Relaxed structures: In0.5Ga0.5P/In0.125Al0.5Ga0.375As0.4375P0.5625 on GaAs(001)

Each layer is strained to the substrate's lattice, and an alloy is one quasirandom cell.

Bulk In0.125Al0.5Ga0.375As0.4375P0.5625, strained in its (001) plane (8 Al, 7 As, 6 Ga, 2 In and 9 P atoms), relaxed in r2SCAN+rVV10:
32
Lattice="7.9917 0 0 0 7.9917 0 0 0 11.088" pbc="T T T"
Al 3.974 4.048 0.746
Ga 0.017 4.04 0.762
Al 4.02 7.941 0.79
Al 7.97 7.947 0.804
P 2.003 4.019 2.093
As 5.983 4.015 2.145
P 2.007 7.971 2.093
P 5.987 7.97 2.135
Ga 2.04 1.999 3.411
Al 5.949 1.948 3.453
Ga 2 5.995 3.463
Al 5.991 6.042 3.507
P 3.995 1.984 4.801
As 7.991 1.984 4.797
P 0 6.009 4.795
P 3.996 6.006 4.8
Ga 4.027 4.005 6.103
Ga 7.962 4.048 6.133
Al 3.976 7.981 6.146
Ga 0.019 7.941 6.18
As 2.005 4.021 7.444
P 2.006 7.962 7.436
As 5.988 4.02 7.61
As 5.986 7.968 7.608
In 1.996 1.951 8.964
Al 5.996 1.997 9.008
In 2.003 6.038 9.05
Al 5.993 5.997 9.095
As 4.075 1.987 10.51
As 7.914 1.985 10.51
P 4.079 6.008 10.505
P 7.914 6.007 10.509

A superlattice of the two layers (13 Al, 9 As, 21 Ga, 14 In and 39 P atoms), relaxed in r2SCAN:
96
Lattice="7.9917 0 0 0 7.9917 0 0 0 33.6288" pbc="T T T"
Ga 3.999 4.011 0.572
Ga 7.985 4.054 0.604
Ga 3.992 7.971 0.604
In 0 7.944 0.684
P 2.006 4.006 1.879
P 5.98 4.084 1.938
P 2.129 0.001 2.029
P 5.861 7.896 2.07
Ga 5.939 5.949 3.431
In 5.954 2.034 3.462
In 2.045 2.052 3.483
In 2.045 5.95 3.49
P 7.867 5.988 4.807
P 7.99 1.994 4.943
P 4.118 5.883 4.954
P 4.007 2.113 5.074
Ga 4.043 4.036 6.433
In 7.954 4.034 6.417
In 7.945 7.944 6.419
In 4.036 7.959 6.43
P 2.107 4.105 7.792
P 5.892 4.001 7.911
P 1.994 7.88 7.912
P 5.992 0.005 8.031
In 2.036 2.034 9.274
Ga 5.956 2.041 9.29
Ga 2.04 5.952 9.265
Ga 5.963 5.961 9.276
P 0.002 5.88 10.53
P 7.884 2.119 10.64
P 4.006 5.986 10.651
P 4.107 2 10.762
Ga 4.033 4.03 12.035
Ga 7.953 4.039 12.013
Ga 4.047 7.951 12.031
In 7.953 7.96 11.981
P 2.091 0.003 13.335
P 1.991 4.001 13.277
P 5.998 4.11 13.415
P 5.914 7.881 13.49
In 2.014 2.014 14.841
In 2.007 5.985 14.842
In 5.98 2.02 14.877
Ga 5.984 5.976 14.899
P 4.072 5.984 16.323
P 7.916 6 16.31
P 0.017 1.994 16.391
P 3.98 2.005 16.424
Ga 0.028 4.012 17.658
Al 3.968 4.021 17.662
Al 4.001 7.964 17.668
Al 7.985 7.978 17.675
P 2.001 4.022 19.012
As 5.99 4.005 19.04
P 2.003 7.964 18.996
P 5.987 7.981 19
Ga 2.037 1.995 20.321
Al 5.95 1.942 20.353
Ga 1.996 5.997 20.375
Al 5.994 6.049 20.386
P 3.998 1.98 21.71
As 7.986 1.981 21.71
P 4.004 6.01 21.701
P 7.982 6.012 21.703
Ga 4.031 4.007 23.013
Ga 7.955 4.049 23.049
Ga 0.016 7.939 23.098
Al 3.977 7.979 23.06
As 2.005 4.021 24.361
P 2.005 7.959 24.354
As 5.986 4.021 24.538
As 5.985 7.966 24.531
In 1.991 1.948 25.89
Al 5.996 1.992 25.936
In 1.999 6.038 25.977
Al 5.992 6 26.027
As 4.074 1.975 27.435
As 7.91 1.98 27.448
P 4.077 6.017 27.437
P 7.911 6.01 27.453
Al 3.971 4.045 28.746
Ga 0.013 4.038 28.795
Al 4.022 7.942 28.831
Al 7.964 7.948 28.848
P 2.019 4.01 30.11
P 2.006 7.974 30.138
As 5.958 4.013 30.162
P 5.984 7.967 30.198
Ga 2.055 2.006 31.462
Al 5.933 1.966 31.502
Ga 2.014 5.98 31.487
Al 5.979 6.017 31.558
As 7.989 2.072 32.813
P 0.016 5.923 32.798
P 3.996 1.986 32.882
P 3.98 6.001 32.866
